Relaxed point defects in LiSb3O8 (Immm)

Each is one defect in a periodic cell, named by the atoms that it adds and removes. Nearby atoms may have rearranged, and its site needn't be the most stable one. Unless it was free, the lattice is the bulk crystal's, which may come from another functional.

Sb in place of one O atom (Li8O63Sb25, charge +5), loosely relaxed in r2SCAN:
96
Lattice="6.7036 -6.4661 -6.181 -6.7036 -6.4661 -6.181 6.7036 6.4661 -6.181" pbc="T T T"
O 6.676 -5.244 -17.059
O 4.678 -6.508 -15.46
O 8.047 -3.326 -15.465
Sb 6.738 -3.228 -13.982
O 3.361 -8.455 -13.877
O 6.697 -5.192 -13.944
O 3.418 -4.494 -13.874
O 10.025 -2.006 -13.863
Sb 3.403 -6.475 -13.824
O 3.214 -1.9 -13.799
O 1.307 -9.763 -12.366
Li 0.022 -6.478 -12.365
O 4.717 -6.506 -12.365
O 2.094 -6.441 -12.365
Sb 3.396 -3.268 -12.366
O 7.981 -3.26 -12.365
O 1.283 -3.193 -12.366
O 5.454 -3.181 -12.365
O 11.482 -0.222 -12.365
Sb 0.669 -0.109 -12.366
O 4.66 -0.033 -12.365
Li 6.824 -0.012 -12.365
O 3.36 -8.456 -10.853
Sb 3.403 -6.474 -10.906
O 3.418 -4.493 -10.857
O 10.025 -2.007 -10.868
O 3.214 -1.901 -10.931
Sb 10.088 -0.072 -10.879
O 0.138 -7.696 -10.782
O 0.026 -5.246 -10.795
O 6.697 -5.192 -10.787
Sb 0.019 -3.333 -10.753
O 0.071 -1.266 -10.792
O 6.743 -1.268 -10.753
Sb 3.565 -0.015 -10.765
O 6.649 1.251 -10.759
Sb 0.07 -9.605 -10.744
Sb 6.739 -3.228 -10.747
O -2.006 -6.513 -9.354
O -1.258 -9.703 -9.306
Sb 0.104 -6.466 -9.281
O 4.678 -6.509 -9.271
O 2.158 -6.426 -9.268
O 1.321 -3.276 -9.282
O 8.046 -3.326 -9.263
O -1.294 -3.189 -9.307
O 2.113 0.011 -9.288
Sb 6.806 0 -9.268
O 8.861 0.039 -9.281
Li 3.365 3.21 -9.257
O 8.026 3.19 -9.268
Li 10.093 3.157 -9.313
Li 3.387 -3.298 -9.243
O 5.444 -3.237 -9.245
Sb 0.018 -0.004 -9.187
O 4.698 -0.046 -9.195
O 0.04 -7.735 -7.796
Sb -3.139 -6.48 -7.784
O -0.055 -5.215 -7.79
Sb 0 -3.256 -7.816
Sb 6.771 -3.14 -7.805
O 0.052 -1.297 -7.766
O 6.839 -1.231 -7.768
O 6.73 1.22 -7.754
Sb 6.723 3.133 -7.797
Sb 3.386 -6.537 -7.67
O 6.675 -5.245 -7.672
O 3.306 -1.986 -7.708
O 3.4 1.934 -7.679
O -3.449 -4.588 -7.616
O 3.622 -4.566 -7.573
Sb 3.345 -0.017 -7.623
O 2.114 -6.433 -6.185
Li 5.167 -4.947 -6.173
O -1.259 -3.263 -6.184
O 1.258 -3.305 -6.185
Sb -3.313 -3.212 -6.185
Sb 3.279 -3.183 -6.185
O 5.506 -3.145 -6.184
O 4.669 -0.086 -6.184
Li 0.019 -0.02 -6.185
O 2.022 -0.01 -6.185
Sb 3.363 3.193 -6.185
O 5.473 3.247 -6.185
O -3.453 -4.59 -4.755
O 3.621 -4.566 -4.795
O 3.306 -1.987 -4.662
Sb 3.344 -0.018 -4.745
O 3.399 1.933 -4.69
Sb 0.001 -3.255 -4.553
O 0.053 -1.297 -4.603
Sb 0.017 -0.004 -3.182
O -1.293 -3.188 -3.063
O 2.113 0.01 -3.081
Li 3.364 3.21 -3.113
O 0.071 -1.267 -1.577

Sb in place of one O atom (Li8O63Sb25, charge -1), loosely relaxed in r2SCAN:
96
Lattice="6.7036 -6.4661 -6.181 -6.7036 -6.4661 -6.181 6.7036 6.4661 -6.181" pbc="T T T"
O 6.818 -5.299 -16.955
O 4.653 -6.293 -15.518
O 5.394 -3.247 -15.46
Li 10.03 -3.234 -15.42
O 3.736 -8.283 -14.06
O 6.748 -5.183 -13.983
Sb 6.716 -3.212 -13.989
Sb 3.448 -6.393 -13.878
O 3.242 -4.482 -13.861
O 3.428 -2.034 -13.892
O 10.143 -1.939 -13.848
Sb 1.546 -11.242 -12.376
Sb 3.452 -9.243 -12.366
O 2.176 -6.722 -12.368
Li -0.004 -6.419 -12.356
Li 6.71 -6.415 -12.368
O 4.709 -6.297 -12.358
Sb 3.36 -3.25 -12.363
O 5.428 -3.271 -12.362
O 1.296 -3.165 -12.363
O 7.979 -3.188 -12.365
Sb 10.052 -3.222 -12.361
O 2.111 -0.258 -12.371
O 4.72 -0.097 -12.35
O 8.716 -0.09 -12.366
Li 6.734 -0.032 -12.354
O 3.229 -4.485 -10.867
O 10.123 -1.942 -10.87
Sb 10.019 0.021 -10.89
Sb -0.032 -9.502 -10.758
Sb 3.433 -6.396 -10.848
O 0.123 -5.153 -10.788
O 3.407 -2.034 -10.835
O -0.081 -1.319 -10.756
Sb 3.508 -0.123 -10.81
O 6.727 1.28 -10.794
O 3.721 -8.287 -10.667
O -0.056 -7.551 -10.738
O 6.753 -5.198 -10.748
Sb 0.005 -3.242 -10.744
Sb 6.728 -3.228 -10.734
O 6.647 -1.255 -10.746
O 2.097 -6.479 -9.275
O -2.045 -6.448 -9.336
O -1.316 -3.345 -9.278
O 5.359 -3.255 -9.302
O 1.296 -3.168 -9.255
O 7.996 -3.157 -9.286
Li 10.026 -3.244 -9.296
O 2.098 -0.111 -9.259
Sb 0.026 -0.021 -9.265
O 8.808 -0.017 -9.261
Sb 6.749 0.052 -9.28
O 5.387 3.109 -9.27
O 1.321 -9.583 -9.21
Sb 0.041 -6.384 -9.243
O 4.642 -6.308 -9.22
Li 3.313 -3.25 -9.229
O 4.66 0.013 -9.206
O -0.083 -7.702 -7.787
O 6.736 -5.296 -7.805
Sb -0.023 -3.21 -7.809
Sb 6.583 -3.098 -7.785
O -0.078 -1.26 -7.767
O 6.658 -1.14 -7.785
Sb 6.703 3.211 -7.797
Sb -3.18 -6.59 -7.726
Sb 3.321 -6.446 -7.655
O 0.014 -5.167 -7.734
O -3.473 -4.706 -7.66
O 3.16 -4.512 -7.683
O 3.284 -1.943 -7.68
O 6.818 1.294 -7.742
O 3.317 1.966 -7.671
Sb 3.31 0.001 -7.634
O 4.611 -6.36 -6.178
O 5.176 -3.254 -6.197
O -1.27 -3.247 -6.18
O 1.21 -3.179 -6.184
Sb 3.257 -3.228 -6.183
O 1.992 0.007 -6.182
O 4.628 0.032 -6.175
O 5.433 3.197 -6.177
Li 6.364 6.102 -6.185
O -3.527 -4.709 -4.713
O 3.153 -4.51 -4.684
O 3.281 -1.944 -4.683
Sb 3.304 0 -4.721
O 3.302 1.966 -4.688
Sb -0.015 -3.232 -4.552
O -0.074 -1.279 -4.605
O 1.297 -3.18 -3.098
Li 3.337 -3.248 -3.141
O 2.095 -0.106 -3.091
Sb 0.018 -0.042 -3.112
O -0.085 -1.327 -1.613

Sb in place of one O atom (Li8O63Sb25, charge +2, atomic moments summing to 0.8 μB), loosely relaxed in r2SCAN:
96
Lattice="6.7036 -6.4661 -6.181 -6.7036 -6.4661 -6.181 6.7036 6.4661 -6.181" pbc="T T T"
O 4.514 -6.426 -15.428
O 5.41 -3.316 -15.41
O 8.046 -3.188 -15.34
Sb 6.709 -6.292 -15.249
O 3.425 -8.42 -13.864
Sb 6.685 -3.186 -13.919
Sb 3.344 -6.457 -13.808
O 3.331 -4.489 -13.837
O 3.419 -1.942 -13.84
O 6.739 -5.096 -13.676
O 10.275 -1.903 -13.743
O 1.334 -9.642 -12.462
Li 0.015 -6.436 -12.351
Sb 9.969 -3.307 -12.352
O 1.303 -3.214 -12.381
O 2.107 -0.073 -12.364
O 2.044 -6.498 -12.344
O 4.674 -6.433 -12.348
Li 6.71 -6.445 -12.297
Sb 3.376 -3.232 -12.347
O 5.432 -3.171 -12.306
O 7.974 -3.104 -12.309
O 8.747 -0.04 -12.349
Sb 0.14 -12.55 -12.146
O 10.274 -1.911 -10.97
O -0.157 -1.357 -11.044
O 3.384 -8.431 -10.858
Sb 3.372 -6.464 -10.893
O 3.391 -1.943 -10.867
O 0.087 -5.21 -10.769
O 3.33 -4.497 -10.848
Sb 0.039 -3.28 -10.758
Sb 3.475 0.004 -10.823
Sb 9.974 0.046 -10.826
O 6.775 1.313 -10.755
Sb 0.057 -9.624 -10.701
O -0.013 -7.7 -10.74
O 6.744 -5.152 -10.75
Sb 6.69 -3.188 -10.716
O 6.666 -1.23 -10.749
Li -3.321 -9.686 -9.26
O 2.09 -6.51 -9.274
Sb 6.711 -6.455 -9.323
O -2.057 -6.427 -9.298
Sb 0.014 -6.433 -9.257
Li -3.299 -3.204 -9.266
O -1.275 -3.244 -9.293
Li 3.35 -3.203 -9.269
O 1.325 -3.113 -9.295
O 8.025 -3.142 -9.271
Sb 6.722 0.038 -9.27
O 8.744 -0.032 -9.252
O 4.631 -6.427 -9.247
O 5.401 -3.238 -9.238
O 2.221 -0.021 -9.25
O 4.705 0.071 -9.238
O -0.052 -7.692 -7.768
O 0.07 -5.152 -7.784
O 6.785 -5.153 -7.829
Sb 0.021 -3.181 -7.81
Sb 6.722 -3.095 -7.799
O 6.797 1.287 -7.78
Sb 6.753 3.205 -7.797
Sb -3.244 -6.463 -7.685
Sb 3.285 -6.416 -7.68
O -3.347 -4.522 -7.674
O 3.27 -4.483 -7.685
O 3.396 -1.948 -7.674
O -0.03 -1.235 -7.721
O 6.672 -1.182 -7.75
O 3.313 1.974 -7.686
Sb 3.39 0.002 -7.634
O 5.426 -3.246 -6.254
O -2.006 -6.417 -6.165
Li 0.009 -6.426 -6.174
O 4.66 -6.27 -6.176
Sb -3.313 -3.212 -6.197
O -1.243 -3.241 -6.176
O 1.283 -3.174 -6.182
Sb 3.366 -3.204 -6.189
O 2.056 -0.011 -6.175
O 4.679 0.066 -6.156
O 5.445 3.097 -6.217
Li 5.111 4.904 -6.154
O -3.413 -4.511 -4.715
O 3.297 -4.476 -4.689
O 3.409 -1.956 -4.678
Sb 3.348 -0.004 -4.708
Sb 0.03 -3.209 -4.569
O -0.018 -1.248 -4.59
O 3.3 1.968 -4.645
Li -3.317 -3.217 -3.086
O -1.266 -3.191 -3.072
O 1.332 -3.091 -3.074
O 2.093 -0.031 -3.063
O -0.07 -1.164 -1.464

Sb in place of one O atom (Li8O63Sb25, charge +4, atomic moments summing to 0.8 μB), loosely relaxed in r2SCAN:
96
Lattice="6.7036 -6.4661 -6.181 -6.7036 -6.4661 -6.181 6.7036 6.4661 -6.181" pbc="T T T"
O 4.591 -6.43 -15.468
O 5.393 -3.306 -15.52
O 8.234 -3.227 -15.061
O 6.606 -5.239 -13.993
Sb 6.608 -3.258 -13.958
O 3.487 -8.396 -13.931
Sb 3.346 -6.447 -13.784
O 3.392 -4.5 -13.834
O 3.378 -1.964 -13.845
O 10.211 -1.913 -13.763
O 1.421 -9.655 -12.665
O 2.004 -6.452 -12.357
O 7.941 -3.265 -12.38
O 1.243 -3.224 -12.368
Sb 3.317 -3.213 -12.352
O 4.615 -6.545 -12.262
Li 6.692 -6.476 -12.285
O 5.402 -3.262 -12.349
Li 6.634 -0.048 -12.343
O 11.376 0.104 -12.182
Sb -1.162 -11.046 -10.851
O 3.042 -8.465 -10.928
O 3.278 -1.927 -10.882
Sb 3.276 0.019 -10.916
Sb 3.281 -6.38 -10.849
O 6.692 -5.222 -10.765
O 3.284 -4.454 -10.849
Sb 6.704 -3.255 -10.76
O 10.009 -2.031 -10.844
O 6.728 -1.283 -10.766
O 0.04 -1.224 -10.753
Sb 9.874 -0.134 -10.837
O 6.752 1.247 -10.762
Sb 1.197 -9.278 -10.718
O 0.121 -7.706 -10.736
O -0.01 -5.201 -10.737
Sb 0.001 -3.253 -10.75
O -2.106 -6.537 -9.316
O 4.585 -6.496 -9.285
O 5.347 -3.254 -9.332
O 7.989 -3.27 -9.279
O -1.294 -3.171 -9.271
O 1.298 -3.209 -9.259
Li 3.339 -3.202 -9.314
Sb 6.632 -0.019 -9.272
O 2.031 0.095 -9.275
O 4.552 0.056 -9.326
Sb -0.057 -6.453 -9.247
O 2.066 -6.499 -9.216
O 8.747 0.001 -9.216
Li 3.566 3.217 -9.151
O 8.023 3.171 -9.215
Sb 0.024 -0.22 -9.101
Sb 6.637 -3.255 -7.863
O -0.134 -7.779 -7.811
O 6.604 -5.229 -7.756
O -3.229 -4.544 -7.818
Sb -0.002 -3.317 -7.795
O 3.291 -1.916 -7.778
O 6.588 -1.297 -7.786
O 6.622 1.236 -7.768
Sb 6.657 3.189 -7.79
Sb -3.35 -6.488 -7.682
O -0.044 -5.244 -7.737
O 3.331 -4.492 -7.679
Sb 3.385 0.037 -7.654
O 3.497 1.973 -7.665
Sb 3.394 -6.438 -7.627
O -0.001 -1.365 -7.605
Sb -3.21 -3.286 -6.381
Sb 3.264 -3.128 -6.285
Li 6.796 6.193 -6.307
O 2.024 -6.457 -6.199
O -4.709 -6.411 -6.233
O -2.094 -6.375 -6.154
O 1.265 -3.322 -6.182
O 5.34 -3.293 -6.218
O 4.646 -0.099 -6.156
O 2.027 0.042 -6.235
Li 6.651 0.009 -6.189
Sb 3.329 3.198 -6.174
O -1.242 -3.276 -6.149
O 5.435 3.249 -6.143
O -3.591 -4.414 -4.769
O 3.512 -4.517 -4.697
O 3.228 -1.992 -4.714
Sb 3.3 -0.013 -4.726
O 3.355 1.938 -4.693
O 0.043 -1.306 -4.584
Sb 0.058 -3.259 -4.529
O -1.303 -3.263 -3.134
Sb -0.009 -0.019 -3.105
O 2.069 -0.016 -3.087
Li 3.327 3.188 -3.147
Li 3.262 -3.151 -3.04
O -0.057 -1.316 -1.641

Sb in place of one Li atom (Li7O64Sb25, charge +4), loosely relaxed in r2SCAN:
96
Lattice="6.7036 -6.4661 -6.181 -6.7036 -6.4661 -6.181 6.7036 6.4661 -6.181" pbc="T T T"
O 6.707 -5.234 -16.987
O 4.649 -6.466 -15.454
O 5.405 -3.279 -15.477
O 8.007 -3.275 -15.477
Sb 6.706 -3.216 -13.986
O 3.352 -8.436 -13.861
O 6.707 -5.178 -13.92
O 3.349 -4.498 -13.861
Sb 3.359 -6.467 -13.816
O 3.308 -1.942 -13.845
O 10.102 -1.942 -13.845
O 1.252 -9.748 -12.363
O 2.043 -6.469 -12.364
O 4.682 -6.466 -12.364
O 1.253 -3.183 -12.364
Sb 3.372 -3.241 -12.364
O 5.444 -3.208 -12.365
O 7.967 -3.206 -12.364
Sb 10.039 -3.242 -12.364
O 1.959 -0.003 -12.363
O 3.353 -8.437 -10.867
Sb 3.359 -6.467 -10.912
O 3.352 -4.498 -10.867
O 3.309 -1.942 -10.882
O 10.104 -1.942 -10.883
O -0.001 -7.698 -10.787
O 0.002 -5.236 -10.787
O 6.705 -5.178 -10.807
Sb 0.001 -3.322 -10.752
O 6.704 -1.263 -10.756
O 0.001 -1.234 -10.804
Sb 3.401 -0.001 -10.839
Sb 10.01 -0.001 -10.839
O 6.706 1.261 -10.756
Sb 0.001 -9.612 -10.748
Sb 6.705 -3.216 -10.744
O -2.085 -6.466 -9.297
Sb 0.001 -6.468 -9.276
O 2.087 -6.468 -9.297
O 4.648 -6.466 -9.274
O 5.405 -3.278 -9.25
O 8.005 -3.276 -9.251
O -1.297 -3.192 -9.297
O 1.3 -3.19 -9.296
Li 3.353 -3.235 -9.273
O 2.059 -0.002 -9.272
Sb 6.705 -0.002 -9.271
O 8.791 -0.002 -9.25
O 4.619 0 -9.249
Sb 0.002 0 -9.146
O 0.001 -7.729 -7.791
O 0.003 -5.205 -7.791
Sb 0.001 -3.252 -7.801
Sb 6.705 -3.146 -7.798
O 6.705 -1.232 -7.76
O 6.708 1.23 -7.76
Sb 6.706 3.144 -7.795
Sb -3.303 -6.467 -7.707
Sb 3.306 -6.468 -7.708
O 6.707 -5.233 -7.741
O -3.398 -4.527 -7.664
O 3.398 -4.527 -7.664
O 3.356 -1.97 -7.68
O 0.002 -1.29 -7.74
O 3.354 1.968 -7.68
Sb 3.348 -0.001 -7.633
O -2.089 -6.466 -6.182
Li 0.002 -6.467 -6.183
O 2.092 -6.468 -6.183
O 4.748 -6.466 -6.183
O -1.261 -3.262 -6.184
O 1.264 -3.26 -6.183
O 5.456 -3.285 -6.183
Sb -3.332 -3.227 -6.183
Sb 3.336 -3.227 -6.183
Li 0.002 -0.001 -6.182
O 2.024 -0.003 -6.182
O 4.665 0 -6.183
Li 6.706 0 -6.183
O 5.453 3.281 -6.183
O -3.397 -4.527 -4.701
O 3.399 -4.527 -4.702
O 3.357 -1.97 -4.686
Sb 3.349 -0.001 -4.731
O 3.355 1.968 -4.686
Sb 0.001 -3.252 -4.566
O -0.001 -1.29 -4.626
Sb 0.002 -0.001 -3.22
Li -3.349 -3.234 -3.092
O -1.297 -3.193 -3.07
O 1.299 -3.189 -3.07
Li 3.352 -3.234 -3.092
O 2.059 -0.002 -3.092
Li 3.354 3.232 -3.092
O 0 -1.234 -1.561
Sb 0.002 -0.002 -0.002

Sb in place of one Li atom (Li7O64Sb25, charge +3, atomic moments summing to 0.9 μB), loosely relaxed in r2SCAN:
96
Lattice="6.7036 -6.4661 -6.181 -6.7036 -6.4661 -6.181 6.7036 6.4661 -6.181" pbc="T T T"
O 6.707 -5.226 -16.98
O 4.645 -6.466 -15.451
O 5.407 -3.273 -15.472
O 8.004 -3.27 -15.471
Sb 6.705 -3.215 -13.979
O 3.352 -8.433 -13.862
O 6.707 -5.172 -13.908
O 3.349 -4.501 -13.862
Sb 3.359 -6.467 -13.817
O 3.313 -1.942 -13.845
O 10.099 -1.942 -13.846
O 1.259 -9.743 -12.364
O 2.042 -6.469 -12.364
O 4.68 -6.466 -12.363
O 1.259 -3.19 -12.364
Sb 3.369 -3.242 -12.364
O 5.438 -3.203 -12.364
O 7.973 -3.201 -12.363
Sb 10.042 -3.242 -12.364
O 3.352 -8.434 -10.866
Sb 3.358 -6.467 -10.911
O 3.35 -4.501 -10.866
O 3.313 -1.942 -10.882
O 10.1 -1.942 -10.882
O 0 -7.701 -10.787
O 0.002 -5.233 -10.788
O 6.706 -5.171 -10.82
O 6.704 -1.263 -10.758
O 0.001 -1.242 -10.799
Sb 3.405 -0.001 -10.841
Sb 10.006 -0.001 -10.841
O 6.706 1.261 -10.758
Sb 0.002 -9.618 -10.75
Sb 0.002 -3.316 -10.749
Sb 6.705 -3.215 -10.749
O -2.076 -6.466 -9.297
Sb 0.001 -6.467 -9.277
O 2.079 -6.468 -9.298
O 4.644 -6.467 -9.277
O 5.406 -3.273 -9.257
O 8.005 -3.271 -9.256
O -1.298 -3.197 -9.291
O 1.301 -3.195 -9.29
Li 3.353 -3.234 -9.273
O 2.063 -0.001 -9.27
Sb 6.705 -0.001 -9.27
O 4.628 0 -9.249
O 8.783 -0.002 -9.249
Sb 0.002 -0.001 -9.136
O 0.001 -7.729 -7.789
O 0.003 -5.205 -7.789
Sb 0.001 -3.253 -7.798
Sb 6.705 -3.152 -7.797
O 6.704 -1.236 -7.76
O 6.707 1.233 -7.759
Sb 6.705 3.15 -7.799
Sb -3.3 -6.467 -7.706
Sb 3.303 -6.467 -7.707
O 6.706 -5.226 -7.748
O -3.393 -4.526 -7.664
O 3.394 -4.526 -7.665
O 3.357 -1.967 -7.681
O 0.001 -1.297 -7.727
O 3.354 1.965 -7.681
Sb 3.348 -0.001 -7.636
O -4.732 -6.469 -6.182
O -2.08 -6.466 -6.183
Li 0.002 -6.467 -6.183
O 2.083 -6.468 -6.183
O 4.735 -6.466 -6.183
O -1.266 -3.267 -6.183
O 1.269 -3.265 -6.183
O 5.448 -3.279 -6.183
Sb -3.335 -3.227 -6.183
Sb 3.338 -3.227 -6.183
Li 0.002 -0.001 -6.182
O 2.027 -0.002 -6.183
O 4.665 0 -6.183
Li 6.705 -0.001 -6.183
O 5.448 3.275 -6.183
O -3.393 -4.526 -4.701
O 3.395 -4.526 -4.701
O 3.358 -1.967 -4.685
Sb 3.348 -0.001 -4.729
O 3.355 1.965 -4.685
Sb 0.001 -3.253 -4.567
O -0.001 -1.297 -4.639
Sb 0.001 -0.001 -3.23
Li -3.35 -3.234 -3.092
O -1.298 -3.198 -3.076
O 1.301 -3.194 -3.076
Li 3.354 -3.234 -3.092
O 2.062 -0.002 -3.096
Li 3.353 3.232 -3.092
O 0 -1.242 -1.567
Sb 0.002 -0.001 -0.002

One Li vacancy (Li16O136Sb51, charge -1), loosely relaxed in r2SCAN:
203
Lattice="-10.0554 3.2331 -9.2715 6.7036 0 -12.362 -10.0554 -9.6992 -3.0905" pbc="T T T"
Sb -13.408 -6.469 -21.674
O -11.31 -6.466 -21.636
Li -10.055 -3.23 -21.633
O -8.017 -3.234 -21.633
Sb -6.693 0.005 -21.633
O -13.407 -5.204 -20.152
Sb -6.704 -3.231 -20.166
O -6.708 -5.194 -20.143
O -6.711 -1.271 -20.142
Sb -10.059 -6.467 -20.019
O -10.055 -4.5 -20.034
O -10.052 -1.961 -20.033
Sb -3.351 0.009 -20.011
O -3.349 1.943 -20.026
Li -13.408 -6.469 -18.553
O -15.448 -6.466 -18.54
O -11.367 -6.466 -18.545
O -8.745 -6.464 -18.548
Li -6.706 -6.463 -18.544
O -12.144 -3.235 -18.542
Sb -10.057 -3.233 -18.543
O -7.97 -3.232 -18.543
O -5.445 -3.232 -18.543
O -8.743 0.002 -18.539
Li -6.703 -0.002 -18.542
O -4.668 -0.019 -18.537
O -2.034 -0.021 -18.537
Sb -16.764 -6.465 -17.073
Sb -10.054 -6.467 -17.078
O -10.058 -4.502 -17.051
O -3.354 -4.503 -17.055
O -10.057 -1.962 -17.052
Sb -3.351 0.005 -17.078
O -3.353 1.966 -17.061
O -3.352 -1.965 -17.047
O -6.718 -7.729 -16.948
O -13.405 -5.199 -16.947
O -6.711 -5.194 -16.943
Sb -13.407 -3.235 -16.924
Sb -6.706 -3.234 -16.921
O -6.708 -1.27 -16.943
O -6.705 1.268 -16.944
O 0.003 1.267 -16.943
O -18.013 -6.465 -15.452
O -15.493 -6.467 -15.456
Sb -13.413 -6.469 -15.454
O -11.321 -6.465 -15.455
O -8.795 -6.461 -15.454
Sb -6.695 -6.47 -15.453
O -4.618 -6.445 -15.452
O -2.088 -6.446 -15.454
O -12.096 -3.234 -15.454
Li -10.057 -3.231 -15.453
O -8.018 -3.229 -15.453
O -5.392 -3.232 -15.453
Li -3.352 -3.239 -15.452
O -1.311 -3.233 -15.451
O -8.792 0.003 -15.454
Sb -6.703 0.001 -15.452
O -2.086 -0.002 -15.45
Sb 0.005 -0.002 -15.451
O 2.086 0 -15.451
O -4.615 -0.002 -15.45
O -6.72 -7.729 -13.956
O -13.402 -5.198 -13.964
O -6.711 -5.194 -13.962
O 0.006 -5.195 -13.962
Sb -13.411 -3.235 -13.985
Sb -6.705 -3.234 -13.984
Sb 0.003 -3.235 -13.982
O -6.702 -1.27 -13.961
O -0.006 -1.271 -13.959
O -6.702 1.268 -13.961
O -0.006 1.27 -13.961
O -10.061 -8.426 -13.853
O -16.742 -4.496 -13.859
O -10.057 -4.498 -13.853
O -3.352 -4.507 -13.851
O -10.056 -1.958 -13.861
O -3.351 -1.969 -13.851
O 3.339 -1.969 -13.857
O -3.351 1.96 -13.856
O -3.35 -8.414 -13.844
Sb -16.764 -6.466 -13.823
Sb -10.055 -6.462 -13.832
Sb -3.352 -6.48 -13.832
Sb -10.055 0.012 -13.826
Sb -3.35 -0.005 -13.832
Sb 3.358 0 -13.82
O -18.057 -6.464 -12.365
O -15.431 -6.467 -12.363
Li -13.403 -6.466 -12.363
O -11.368 -6.464 -12.363
O -8.745 -6.463 -12.361
Li -6.705 -6.463 -12.362
O -4.669 -6.449 -12.357
O -2.035 -6.448 -12.356
O -14.671 -3.231 -12.365
O -12.146 -3.233 -12.365
Sb -10.057 -3.221 -12.364
O -7.966 -3.232 -12.362
O -5.441 -3.233 -12.363
Sb -3.351 -3.245 -12.36
O -1.262 -3.232 -12.36
O 1.263 -3.234 -12.36
O -11.373 -0.017 -12.368
O -8.738 -0.017 -12.368
Li -6.703 -0.002 -12.362
O -4.663 -0.003 -12.363
O -2.04 -0.001 -12.361
Li -0.005 0.001 -12.361
O 2.022 0.001 -12.361
O 4.649 0 -12.36
O -10.057 -8.426 -10.868
Sb -16.766 -6.466 -10.905
Sb -10.058 -6.461 -10.892
Sb -3.352 -6.477 -10.898
O -16.747 -4.496 -10.867
O -10.057 -4.497 -10.874
O -3.352 -4.507 -10.864
O -10.056 -1.958 -10.873
O -3.351 -1.968 -10.872
O 3.337 -1.969 -10.865
Sb -10.056 0.015 -10.893
Sb -3.353 -0.004 -10.892
Sb 3.356 0.001 -10.901
O -10.055 1.948 -10.88
O -3.347 1.96 -10.872
O -13.402 -7.735 -10.764
O -6.706 -7.734 -10.764
O -13.402 -5.195 -10.765
O -6.706 -5.195 -10.763
O -13.413 -1.27 -10.762
O -6.697 -1.272 -10.762
O -0.006 -1.268 -10.76
O -6.688 1.263 -10.768
Sb -13.411 -3.231 -10.742
Sb -6.703 -3.231 -10.74
Sb 0.003 -3.231 -10.74
O -15.494 -6.465 -9.273
Sb -13.413 -6.464 -9.273
O -11.321 -6.464 -9.274
O -8.793 -6.464 -9.275
Sb -6.705 -6.467 -9.273
O -4.616 -6.469 -9.27
O -12.097 -3.233 -9.274
Li -10.056 -3.227 -9.273
O -8.015 -3.234 -9.272
O -5.39 -3.236 -9.272
Li -3.351 -3.234 -9.271
O -1.311 -3.232 -9.271
O -11.32 -0.019 -9.271
O -8.79 -0.021 -9.272
Sb -6.713 0.004 -9.271
O -4.613 -0.004 -9.27
O -2.087 -0.001 -9.27
Sb 0.005 0.004 -9.27
O 2.085 0.001 -9.269
O 4.606 -0.001 -9.272
O -13.41 -7.733 -7.781
O -6.703 -7.733 -7.781
O -6.699 -5.196 -7.782
Sb -6.702 -3.232 -7.803
Sb -0.001 -3.23 -7.8
O -6.696 -1.272 -7.781
O -0.002 -1.266 -7.777
O -6.692 1.263 -7.776
O -10.055 -8.431 -7.663
O -10.056 -4.501 -7.677
O -3.351 -4.503 -7.673
O -10.054 -1.962 -7.67
O -3.35 -1.964 -7.673
Sb 3.356 -0.001 -7.652
Sb -10.057 -6.47 -7.646
Sb -3.353 0.002 -7.646
Li -6.704 -6.464 -6.182
O -4.665 -6.468 -6.185
O -11.374 -6.445 -6.188
O -8.74 -6.446 -6.187
Sb -10.056 -3.233 -6.181
O -7.963 -3.234 -6.182
O -5.438 -3.234 -6.182
Sb -3.351 -3.233 -6.181
O -1.264 -3.23 -6.182
Li -6.702 -0.003 -6.181
O -4.662 -0.002 -6.176
O -2.041 0 -6.18
Li 0 0.003 -6.171
O 2.04 0.001 -6.184
O -10.059 -8.409 -4.699
Sb -10.057 -6.475 -4.713
O -3.355 -4.504 -4.692
O -3.353 -1.965 -4.69
Sb -3.349 0.001 -4.705
O -6.697 -5.195 -4.582
Sb -6.704 -3.235 -4.559
O -6.7 -1.272 -4.582
O 0 -1.261 -4.572
Sb -6.715 -6.471 -3.091
O -5.391 -3.231 -3.091
Li -3.352 -3.235 -3.091
O -2.098 0 -3.088
Sb 0 0.004 -3.05
